Relaxed structures from a DFT study of an N dangling bond (backed by two Ga and one Al) near the interface of SiO2 on the polar faces of Al0.25Ga0.75N

They can include metastable forms and reference structures, such as a clean host or a free molecule. Learned potentials proposed many of the starting structures, and made any amorphous part.

A reaction's end (Al20Ga59H7N75O73Si33, charge +1), relaxed in r2SCAN:
267
Lattice="11.4786 0 0 -0.4415 11.4701 0 0.8757 -0.6175 24.9292" pbc="T T T"
N 2.287 8.839 0.421
N 8.487 7.171 0.484
N 4.618 11.059 0.565
N 9.398 4.153 0.65
N 6.224 4.887 0.706
N 3.256 5.705 0.661
N 0.138 6.443 0.67
N 5.411 7.925 0.66
N 7.219 1.9 0.849
N 1.019 3.386 0.836
N 10.745 9.558 0.835
N 7.777 10.318 0.824
N 1.869 0.409 0.851
N 10.366 1.126 0.912
N 4.125 2.689 0.932
Ga 8.019 5.397 1.243
Ga 4.09 9.302 1.208
Ga 6.786 0.08 1.343
Ga 3.737 0.838 1.304
Ga 11.139 4.688 1.337
Ga 1.897 7.048 1.256
Ga 10.268 7.72 1.253
Ga 7.21 8.514 1.306
Al 1.04 10.066 1.282
Ga 9.006 2.384 1.397
Ga 2.773 3.948 1.421
Al 5.012 6.17 1.36
Al 9.473 10.851 1.434
Al 0.582 1.643 1.461
Ga 5.903 3.162 1.487
N 8.024 5.445 3.223
N 1.963 7.01 3.225
N 10.268 7.718 3.209
N 7.151 8.481 3.246
N 4.099 9.223 3.202
N 1.094 9.981 3.189
N 6.769 0.086 3.288
N 3.719 0.852 3.271
N 0.619 1.641 3.316
N 8.969 2.405 3.334
N 2.799 3.997 3.34
N 11.162 4.691 3.269
N 4.993 6.214 3.25
N 9.437 10.793 3.301
N 5.903 3.205 3.393
Ga 1.945 0.326 3.88
Ga 10.316 1.122 3.933
Ga 4.117 2.65 3.942
Ga 1.022 3.433 3.946
Ga 9.382 4.207 3.923
Al 6.31 4.972 3.916
Al 3.253 5.746 3.902
Ga 0.155 6.479 3.879
Ga 8.504 7.218 3.893
Al 5.415 7.986 3.86
Al 2.376 8.761 3.875
Ga 10.775 9.504 3.867
Ga 7.653 10.273 3.917
Ga 4.568 11.02 3.915
Ga 7.204 1.872 3.963
N 1.934 0.339 5.818
N 6.319 4.974 5.806
N 3.227 5.756 5.798
N 0.183 6.45 5.841
N 8.518 7.244 5.839
N 5.409 8.024 5.767
N 2.4 8.736 5.796
N 10.771 9.512 5.807
N 10.314 1.113 5.86
N 7.186 1.839 5.894
N 4.109 2.65 5.875
N 0.99 3.445 5.87
N 9.438 4.215 5.863
N 7.618 10.308 5.868
N 4.594 11.007 5.875
Al 1.924 6.983 6.423
Al 6.761 0.087 6.484
Ga 3.696 0.84 6.48
Ga 0.612 1.622 6.475
Ga 8.976 2.398 6.46
Ga 5.893 3.187 6.491
Ga 2.777 3.959 6.458
Al 11.178 4.696 6.456
Ga 8.074 5.462 6.519
Ga 5.006 6.246 6.505
Ga 10.299 7.743 6.461
Ga 7.17 8.505 6.498
Al 4.137 9.253 6.45
Ga 1.053 10.03 6.457
Ga 9.427 10.78 6.452
N 11.182 4.668 8.337
N 1.928 6.96 8.319
N 6.759 0.106 8.377
N 3.672 0.886 8.432
N 0.649 1.577 8.414
N 8.976 2.385 8.375
N 5.864 3.227 8.442
N 2.81 3.919 8.39
N 10.276 7.769 8.404
N 4.177 9.23 8.362
N 1.066 10.092 8.419
N 9.438 10.767 8.384
N 8.034 5.442 8.468
N 5.058 6.245 8.496
N 7.132 8.479 8.46
Al 4.116 2.676 8.948
Ga 0.118 6.463 8.948
Ga 2.38 8.757 8.923
Al 1.956 0.368 9.049
Ga 10.308 1.102 8.979
Ga 7.207 1.907 9.029
Ga 1.031 3.391 9.042
Ga 9.416 4.165 9.027
Ga 3.272 5.685 9.04
Ga 7.658 10.281 9.007
Ga 4.561 11.041 9.031
Al 6.32 4.95 9.141
Ga 8.514 7.239 9.109
Ga 10.776 9.536 9.079
Al 5.421 8.007 9.156
N 4.087 2.726 10.785
N 10.302 1.118 10.882
N 9.435 4.102 10.937
N 0.154 6.488 10.869
N 2.361 8.685 10.858
N 7.694 10.289 10.922
N 1.992 0.386 10.998
N 7.257 1.913 10.977
N 0.996 3.308 10.986
N 3.204 5.721 11.025
N 8.537 7.241 11.048
N 4.533 11.021 11.019
N 6.318 4.932 11.103
N 5.344 8.076 11.149
N 10.826 9.576 11.076
Al 1.874 6.952 11.202
Ga 6.795 0.111 11.529
Ga 3.804 0.998 11.506
Ga 11.201 4.671 11.528
Ga 9.434 10.831 11.546
Al 0.552 1.539 11.565
Al 9.023 2.366 11.565
Ga 5.823 3.082 11.587
Ga 1.176 10.049 11.572
Ga 2.75 3.89 11.666
Ga 8.166 5.407 11.675
Ga 10.33 7.738 11.749
Ga 7.22 8.538 11.691
Al 3.945 9.332 11.668
Ga 4.976 6.213 11.814
O 5.09 1.984 13.039
O 2.698 9.727 13.118
O 11.721 0.952 13.182
H 2.801 3.788 13.186
O 6.946 -0.077 13.299
O 9.314 2.129 13.257
O 11.407 5.139 13.266
H 10.539 7.853 13.262
O 8.712 5.265 13.389
O 7.537 8.905 13.459
O 4.982 6.033 13.643
O 9.096 11.032 13.737
Si 10.305 1.078 13.965
Si 7.512 10.4 14.044
Si 10.104 5.235 14.198
Si 5.23 2.275 14.649
O 3.286 7.693 14.671
Si 3.021 9.277 14.697
O 6.406 3.417 14.78
O 4.407 10.049 14.931
Si 4.158 6.354 14.992
O 3.756 2.71 15.158
O 10.175 3.992 15.227
O 10.123 6.542 15.195
O 3.023 5.223 15.305
O 10.641 1.45 15.501
O 5.645 1.023 15.57
O 6.941 10.468 15.57
O 1.177 3.228 15.703
Si 2.713 3.729 15.848
O 1.891 9.561 15.823
O 7.782 5.573 15.922
Si 5.398 10.922 15.861
Si 11.087 2.944 16.017
Si 7.148 4.058 16.082
Si 8.974 6.656 16.308
O 5.078 6.579 16.354
O 8.647 8.252 16.535
O 10.92 9.662 16.661
O 8.156 2.987 16.757
O 5.95 4.256 17.165
Si 0.973 9.408 17.162
O 3.002 3.726 17.428
Si 9.474 9.383 17.364
O 4.909 10.593 17.361
O 10.649 3.055 17.586
Si 5.618 5.755 17.679
O 8.608 10.729 17.654
O 9.493 6.181 17.773
O 1.084 7.952 17.922
Si 9.096 2.952 18.089
O 1.441 10.551 18.239
O 6.94 6.266 18.525
Si 3.139 4.608 18.748
O 4.408 5.616 18.741
Si 5.386 -0.425 18.908
O 8.925 1.578 18.902
Si 8.454 5.765 18.946
O 9.885 8.895 18.864
Si 8.484 0.037 18.982
O 1.842 5.552 18.956
O 4.495 0.928 19.124
O 8.605 4.153 19.082
O 6.906 -0.027 19.195
Si 1.404 7.078 19.269
Si 1.68 -0.366 19.76
O 4.456 9.76 19.791
O 3.344 3.468 19.886
O 2.091 1.188 19.968
O 2.63 7.816 20.024
Si 3.57 1.868 20.077
Si 9.959 9.832 20.195
O 11.187 10.874 20.188
O 8.938 6.465 20.327
O 11.617 6.876 20.292
O 8.652 10.759 20.291
Si 3.28 9.128 20.711
O 2.144 10.276 20.814
Si 10.223 7.12 21.062
O 10.076 8.708 21.336
O 4.301 1.911 21.524
O 5.791 -0.254 22.058
O 3.658 8.691 22.244
H 2.78 4.174 22.416
Si 5.241 1.149 22.578
O 10.178 6.464 22.605
O 6.162 8.641 23.126
O 5.344 4.159 23.174
O 11.535 4.21 23.237
O 2.772 4.714 23.224
O 1.614 7.282 23.179
O 10.208 1.897 23.347
O 8.799 4.097 23.34
O 6.441 1.931 23.354
O 7.416 6.248 23.375
O 8.21 -0.561 23.547
O 1.554 0.896 23.483
O 4.704 6.605 23.493
O 8.736 8.324 23.548
Si 2.703 8.403 23.537
Ga 6.024 10.379 23.503
O 10.345 10.335 23.601
O 4.131 0.632 23.722
Ga 7.038 3.695 23.699
Ga 1.001 5.666 23.673
Si 8.971 6.745 23.676
O 1.967 9.862 23.652
Si 10.215 3.435 23.768
Si 4.284 5.091 23.846
Si 6.178 7.248 23.815
Ga 11.287 0.576 23.864
Si 2.709 -0.059 24.023
Si 8.867 9.854 23.983
H 1.897 2.707 24.744
H 11.556 9.043 24.744
H 8.06 1.245 24.753
H 5.099 2.105 24.849

A reaction's end (Al20Ga59H7N75O73Si33, charge +1), relaxed in r2SCAN:
267
Lattice="11.4786 0 0 -0.4415 11.4701 0 0.8757 -0.6175 24.9292" pbc="T T T"
N 8.494 7.171 0.489
N 2.295 8.834 0.45
N 4.626 11.058 0.591
N 9.395 4.149 0.697
N 3.29 5.71 0.726
N 0.157 6.442 0.714
N 5.42 7.927 0.69
N 6.236 4.89 0.75
N 7.784 10.317 0.846
N 1.888 0.404 0.885
N 10.365 1.119 0.946
N 7.223 1.898 0.874
N 10.755 9.559 0.854
N 4.132 2.691 0.955
N 1.018 3.391 1.08
Ga 10.287 7.71 1.232
Ga 4.093 9.295 1.216
Ga 3.75 0.841 1.314
Ga 11.15 4.692 1.317
Ga 8.025 5.406 1.253
Ga 1.919 7.028 1.268
Ga 7.218 8.508 1.305
Al 1.053 10.056 1.29
Ga 6.794 0.076 1.352
Ga 9.011 2.384 1.41
Ga 2.781 3.967 1.42
Al 5.017 6.171 1.378
Al 9.481 10.842 1.445
Al 0.59 1.634 1.46
Ga 5.909 3.167 1.5
N 8.035 5.448 3.247
N 10.277 7.721 3.217
N 4.11 9.224 3.224
N 1.105 9.978 3.209
N 6.779 0.084 3.306
N 3.731 0.851 3.293
N 11.17 4.693 3.312
N 5.01 6.219 3.281
N 1.976 7.012 3.26
N 7.163 8.481 3.259
N 9.444 10.789 3.32
N 0.622 1.627 3.353
N 8.976 2.4 3.36
N 5.915 3.203 3.415
N 2.824 3.994 3.384
Ga 1.962 0.315 3.882
Ga 10.315 1.113 3.938
Ga 4.133 2.646 3.95
Ga 1.04 3.428 3.937
Ga 9.381 4.206 3.922
Al 6.319 4.976 3.922
Al 3.27 5.754 3.911
Ga 0.171 6.494 3.874
Ga 8.517 7.222 3.895
Al 5.428 7.988 3.867
Al 2.389 8.759 3.886
Ga 10.786 9.5 3.869
Ga 7.661 10.267 3.92
Ga 4.579 11.014 3.921
Ga 7.208 1.867 3.97
N 1.944 0.342 5.833
N 6.331 4.975 5.82
N 3.239 5.758 5.816
N 5.42 8.028 5.782
N 2.411 8.741 5.815
N 10.782 9.513 5.819
N 10.326 1.112 5.878
N 7.199 1.839 5.909
N 4.122 2.65 5.892
N 1.002 3.445 5.88
N 9.45 4.214 5.877
N 0.192 6.453 5.854
N 8.53 7.248 5.852
N 7.63 10.309 5.881
N 4.605 11.009 5.889
Al 1.936 6.987 6.424
Al 6.771 0.086 6.489
Ga 3.709 0.84 6.484
Ga 0.625 1.625 6.478
Ga 8.985 2.397 6.459
Ga 5.906 3.189 6.491
Ga 2.789 3.962 6.457
Al 11.194 4.699 6.451
Ga 8.083 5.469 6.516
Ga 5.018 6.25 6.506
Ga 10.309 7.745 6.463
Ga 7.18 8.507 6.5
Al 4.148 9.256 6.457
Ga 1.063 10.029 6.463
Ga 9.437 10.775 6.455
N 11.193 4.671 8.342
N 1.938 6.963 8.327
N 6.77 0.108 8.386
N 3.682 0.888 8.439
N 0.66 1.58 8.424
N 8.988 2.387 8.383
N 5.874 3.228 8.446
N 2.819 3.921 8.395
N 10.288 7.774 8.415
N 4.186 9.234 8.373
N 1.076 10.097 8.431
N 9.45 10.769 8.395
N 8.045 5.446 8.472
N 5.068 6.248 8.502
N 7.143 8.482 8.469
Al 4.126 2.677 8.944
Ga 0.131 6.468 8.945
Ga 2.391 8.762 8.93
Ga 10.32 1.102 8.983
Ga 7.213 1.909 9.029
Ga 1.043 3.394 9.039
Ga 9.425 4.17 9.02
Ga 3.282 5.688 9.036
Ga 7.668 10.284 9.011
Ga 4.569 11.044 9.037
Al 1.97 0.37 9.061
Al 6.326 4.952 9.136
Ga 8.524 7.244 9.104
Ga 10.791 9.541 9.087
Al 5.429 8.01 9.158
N 4.094 2.731 10.782
N 10.311 1.119 10.885
N 9.443 4.105 10.932
N 0.164 6.492 10.872
N 2.371 8.688 10.866
N 7.706 10.291 10.928
N 2.005 0.393 11.009
N 7.264 1.917 10.98
N 1.001 3.311 10.987
N 3.211 5.721 11.023
N 4.542 11.026 11.023
N 6.324 4.932 11.096
N 8.546 7.245 11.051
N 10.841 9.58 11.095
Al 1.887 6.956 11.205
N 5.352 8.08 11.151
Ga 6.803 0.113 11.529
Ga 3.819 1.006 11.533
Ga 11.207 4.674 11.524
Al 0.562 1.538 11.571
Al 9.029 2.368 11.565
Ga 5.829 3.083 11.586
Ga 2.76 3.893 11.65
Ga 1.199 10.058 11.606
Ga 9.442 10.834 11.564
Ga 8.162 5.407 11.66
Ga 10.339 7.74 11.733
Ga 7.223 8.543 11.695
Al 3.954 9.34 11.667
Ga 4.984 6.217 11.807
O 5.066 1.961 13.027
O 2.665 9.775 13.109
O 11.721 0.944 13.185
H 2.796 3.774 13.173
O 6.955 -0.062 13.298
O 9.324 2.133 13.255
O 11.397 5.148 13.259
H 10.533 7.844 13.26
O 8.704 5.233 13.37
O 7.537 8.914 13.461
O 4.993 6.02 13.628
O 9.095 11.035 13.741
Si 10.306 1.08 13.97
Si 7.506 10.408 14.054
Si 10.093 5.231 14.192
Si 5.202 2.266 14.642
O 3.268 7.695 14.566
O 6.384 3.405 14.749
Si 3.004 9.279 14.678
O 4.403 10.031 14.898
Si 4.131 6.36 14.951
O 3.728 2.723 15.13
O 10.163 4.001 15.225
O 2.986 5.233 15.233
O 10.092 6.559 15.155
O 10.632 1.456 15.504
O 5.601 1.01 15.562
O 6.919 10.474 15.571
O 1.155 3.236 15.687
Si 2.689 3.751 15.822
O 1.898 9.537 15.824
O 7.752 5.594 15.862
Si 5.368 10.909 15.859
Si 11.071 2.951 16.022
Si 7.117 4.079 16.046
O 5.025 6.606 16.32
Si 8.941 6.674 16.275
O 8.64 8.273 16.505
O 10.929 9.654 16.641
O 8.129 3.016 16.724
O 5.911 4.288 17.112
Si 0.973 9.389 17.168
Si 9.479 9.395 17.345
O 4.864 10.558 17.345
O 2.984 3.783 17.388
O 10.613 3.065 17.582
Si 5.578 5.782 17.646
O 8.624 10.75 17.62
O 9.461 6.177 17.727
O 1.076 7.928 17.909
Si 9.051 2.971 18.071
O 1.443 10.529 18.242
O 6.913 6.297 18.462
Si 3.133 4.612 18.746
O 4.384 5.646 18.717
O 9.877 8.908 18.843
Si 5.364 -0.462 18.899
Si 8.47 0.037 18.95
O 8.86 1.592 18.867
Si 8.417 5.787 18.909
O 1.825 5.538 18.966
O 6.896 -0.086 19.148
O 4.489 0.894 19.11
O 8.551 4.173 19.052
Si 1.378 7.061 19.274
Si 1.684 -0.373 19.764
O 3.402 3.436 19.81
O 4.442 9.73 19.796
O 2.099 1.177 19.961
O 2.597 7.809 20.025
Si 3.582 1.855 20.072
H 11.496 3.491 20.073
Si 9.95 9.84 20.181
O 11.187 10.871 20.18
O 8.892 6.503 20.273
O 11.569 6.886 20.263
O 8.653 10.783 20.262
Si 3.261 9.107 20.721
H 11.422 3.514 20.812
O 2.139 10.269 20.824
Si 10.178 7.124 21.044
O 10.039 8.717 21.321
O 4.33 1.882 21.504
O 5.816 -0.251 22.075
O 3.636 8.665 22.251
Si 5.246 1.154 22.587
O 10.097 6.453 22.552
O 5.343 4.162 23.24
O 6.15 8.635 23.162
O 11.468 4.286 23.299
O 2.753 4.713 23.335
O 1.538 7.318 23.26
O 6.443 1.931 23.374
O 10.194 1.908 23.397
O 8.779 4.097 23.388
O 7.402 6.249 23.4
O 4.69 6.595 23.541
Ga 6.026 10.373 23.523
O 8.212 -0.561 23.575
O 1.559 0.911 23.561
O 8.74 8.328 23.572
Si 2.686 8.388 23.553
O 10.35 10.35 23.627
O 4.149 0.623 23.737
Ga 7.021 3.718 23.726
Ga 1.191 5.568 23.677
Si 8.96 6.74 23.672
O 1.991 9.872 23.684
Si 10.207 3.455 23.804
Si 4.204 5.067 23.849
Si 6.154 7.232 23.839
Ga 11.289 0.595 23.889
Si 8.874 9.855 24.001
Si 2.726 -0.051 24.055
H 8.069 1.252 24.777
H 11.577 9.038 24.762
H 5.094 2.117 24.87

A reaction's end (Al20Ga59H7N75O73Si33, charge +1), relaxed in r2SCAN:
267
Lattice="11.4786 0 0 -0.4415 11.4701 0 0.8757 -0.6175 24.9292" pbc="T T T"
N 2.283 8.851 0.423
N 8.485 7.18 0.482
N 9.405 4.162 0.617
N 4.619 11.065 0.573
N 6.232 4.895 0.712
N 3.264 5.718 0.698
N 0.122 6.448 0.675
N 5.408 7.926 0.67
N 7.224 1.908 0.847
N 1.027 3.396 0.845
N 10.751 9.572 0.833
N 7.78 10.322 0.825
N 1.878 0.43 0.853
N 10.369 1.132 0.91
N 4.129 2.702 0.943
Ga 8.013 5.417 1.248
Ga 10.267 7.734 1.245
Ga 4.089 9.304 1.21
Ga 6.787 0.084 1.345
Ga 3.746 0.852 1.314
Ga 11.156 4.696 1.345
Ga 1.912 7.047 1.268
Ga 7.2 8.519 1.308
Al 1.046 10.081 1.283
Ga 9.007 2.38 1.407
Ga 2.784 3.973 1.434
Al 5.002 6.173 1.363
Al 9.475 10.852 1.439
Al 0.59 1.656 1.464
Ga 5.905 3.172 1.49
N 8.031 5.451 3.22
N 1.96 7.02 3.237
N 10.269 7.728 3.205
N 7.152 8.488 3.248
N 4.1 9.23 3.207
N 1.097 9.993 3.191
N 6.772 0.094 3.289
N 3.723 0.86 3.278
N 0.619 1.65 3.318
N 8.973 2.414 3.332
N 11.161 4.698 3.268
N 4.998 6.22 3.259
N 9.439 10.802 3.303
N 5.907 3.212 3.396
N 2.801 4.003 3.356
Ga 1.948 0.335 3.884
Ga 10.32 1.128 3.939
Ga 4.12 2.659 3.948
Ga 9.385 4.216 3.93
Al 6.312 4.98 3.918
Al 3.256 5.754 3.908
Ga 0.155 6.49 3.882
Ga 8.507 7.228 3.893
Al 5.416 7.991 3.863
Al 2.376 8.77 3.88
Ga 10.779 9.512 3.869
Ga 7.655 10.279 3.92
Ga 4.57 11.025 3.918
Ga 7.204 1.878 3.966
Ga 1.026 3.439 3.952
N 1.937 0.347 5.821
N 6.324 4.981 5.808
N 3.229 5.765 5.803
N 0.183 6.457 5.843
N 8.522 7.251 5.839
N 5.411 8.032 5.771
N 2.402 8.745 5.8
N 10.774 9.519 5.808
N 10.316 1.119 5.863
N 7.191 1.845 5.895
N 4.113 2.657 5.88
N 0.991 3.452 5.874
N 9.44 4.221 5.865
N 7.621 10.315 5.869
N 4.598 11.013 5.878
Al 1.926 6.991 6.425
Al 6.764 0.093 6.487
Ga 3.699 0.847 6.484
Ga 0.615 1.629 6.48
Ga 8.979 2.404 6.464
Ga 5.897 3.194 6.493
Ga 2.78 3.967 6.46
Al 11.181 4.704 6.46
Ga 8.077 5.47 6.522
Ga 5.009 6.253 6.507
Ga 10.301 7.75 6.465
Ga 7.172 8.511 6.5
Al 4.139 9.26 6.454
Ga 1.056 10.037 6.462
Ga 9.43 10.786 6.455
N 11.184 4.675 8.339
N 1.93 6.967 8.32
N 6.762 0.112 8.379
N 3.675 0.892 8.433
N 0.652 1.583 8.417
N 8.979 2.39 8.377
N 5.868 3.232 8.442
N 2.812 3.925 8.391
N 10.28 7.776 8.406
N 4.179 9.236 8.365
N 1.07 10.099 8.422
N 9.442 10.772 8.386
N 8.038 5.449 8.468
N 5.061 6.251 8.497
N 7.136 8.485 8.46
Al 4.119 2.682 8.948
Ga 2.382 8.763 8.927
Ga 10.312 1.107 8.982
Ga 7.21 1.913 9.031
Ga 1.034 3.397 9.044
Ga 9.419 4.171 9.028
Ga 3.274 5.691 9.04
Ga 0.122 6.47 8.952
Ga 7.661 10.287 9.008
Ga 4.563 11.047 9.034
Al 1.961 0.374 9.055
Al 6.323 4.956 9.14
Ga 8.518 7.245 9.11
Ga 10.781 9.543 9.084
Al 5.423 8.013 9.156
N 4.091 2.732 10.783
N 10.306 1.122 10.883
N 9.437 4.107 10.937
N 0.158 6.493 10.873
N 2.365 8.69 10.861
N 7.698 10.293 10.923
N 1.998 0.393 11.003
N 7.26 1.918 10.979
N 0.998 3.313 10.986
N 3.206 5.726 11.024
N 8.541 7.246 11.048
N 4.536 11.026 11.021
N 6.322 4.935 11.099
N 5.347 8.082 11.147
N 10.832 9.582 11.081
Al 1.878 6.957 11.207
Ga 6.798 0.115 11.528
Ga 3.811 1.007 11.518
Ga 11.203 4.675 11.529
Ga 9.438 10.835 11.549
Al 0.556 1.544 11.567
Al 9.026 2.371 11.566
Ga 5.825 3.086 11.585
Ga 1.183 10.056 11.585
Ga 2.753 3.895 11.662
Ga 8.167 5.411 11.673
Ga 7.223 8.542 11.689
Al 3.948 9.339 11.668
Ga 4.981 6.217 11.807
Ga 10.334 7.744 11.752
O 5.082 1.971 13.034
O 2.685 9.745 13.118
O 11.724 0.956 13.184
H 2.803 3.785 13.18
O 6.951 -0.071 13.298
O 9.316 2.131 13.257
O 11.401 5.136 13.269
H 10.54 7.856 13.266
O 8.705 5.262 13.387
O 7.54 8.908 13.457
O 4.999 6.03 13.632
O 9.101 11.033 13.731
Si 10.306 1.08 13.963
Si 7.516 10.403 14.041
Si 10.096 5.232 14.198
Si 5.219 2.263 14.646
O 3.287 7.69 14.628
Si 3.018 9.273 14.691
O 6.399 3.403 14.774
O 4.41 10.037 14.919
Si 4.155 6.351 14.969
O 3.744 2.707 15.144
O 10.161 3.991 15.228
O 10.115 6.54 15.192
O 3.012 5.224 15.255
O 10.635 1.448 15.502
O 5.626 1.01 15.569
O 6.946 10.47 15.565
O 1.165 3.23 15.684
Si 2.701 3.738 15.819
O 1.9 9.538 15.833
O 7.774 5.567 15.914
Si 5.398 10.909 15.855
Si 11.079 2.944 16.014
Si 7.137 4.053 16.075
O 5.064 6.576 16.337
Si 8.965 6.65 16.304
O 8.642 8.245 16.539
O 10.923 9.644 16.66
O 8.144 2.982 16.755
O 5.936 4.256 17.153
Si 0.973 9.389 17.17
O 2.988 3.761 17.392
Si 9.476 9.374 17.365
O 4.923 10.555 17.352
O 10.64 3.051 17.584
Si 5.604 5.756 17.666
O 8.612 10.721 17.654
O 9.485 6.169 17.767
O 1.079 7.934 17.933
Si 9.085 2.946 18.085
O 1.437 10.537 18.243
O 6.931 6.262 18.51
Si 3.141 4.602 18.737
O 4.396 5.629 18.726
Si 5.387 -0.458 18.898
O 8.916 1.57 18.899
Si 8.441 5.759 18.938
O 9.89 8.889 18.865
Si 8.481 0.026 18.981
O 1.834 5.53 18.971
O 4.477 0.881 19.09
O 8.597 4.146 19.081
O 6.904 -0.049 19.195
Si 1.397 7.055 19.281
Si 1.688 -0.378 19.767
O 3.378 3.431 19.819
O 4.464 9.727 19.786
O 2.099 1.175 19.985
O 2.62 7.797 20.035
Si 3.59 1.848 20.056
Si 9.963 9.822 20.198
O 11.195 10.86 20.203
O 8.923 6.46 20.318
O 11.603 6.848 20.3
O 8.66 10.755 20.291
Si 3.284 9.107 20.71
O 2.156 10.261 20.812
Si 10.208 7.104 21.064
O 10.072 8.693 21.337
O 4.362 1.891 21.475
O 5.783 -0.269 22.08
O 3.662 8.676 22.245
H 12.003 3.644 22.535
Si 5.267 1.161 22.569
O 10.14 6.431 22.599
O 6.161 8.626 23.148
O 5.284 4.126 23.231
O 11.515 4.205 23.16
O 1.523 7.398 23.206
O 6.481 1.931 23.333
O 10.3 1.897 23.271
O 8.764 4.044 23.312
O 2.701 4.736 23.306
O 7.411 6.236 23.392
O 1.563 0.928 23.489
O 4.691 6.581 23.507
O 8.732 8.333 23.538
Si 2.699 8.439 23.537
Ga 6.022 10.365 23.514
O 8.208 -0.556 23.553
O 2.005 9.915 23.644
O 10.345 10.328 23.592
O 4.144 0.695 23.725
Ga 6.98 3.714 23.707
Ga 1.218 5.699 23.703
Si 8.959 6.76 23.677
Si 10.128 3.378 23.791
Si 4.175 5.07 23.83
Si 6.152 7.224 23.823
Ga 11.313 0.546 23.876
Si 2.736 -0.013 24.026
Si 8.864 9.858 23.984
H 11.568 9.044 24.741
H 8.04 1.249 24.751
H 1.95 2.739 24.753
H 5.076 2.122 24.858
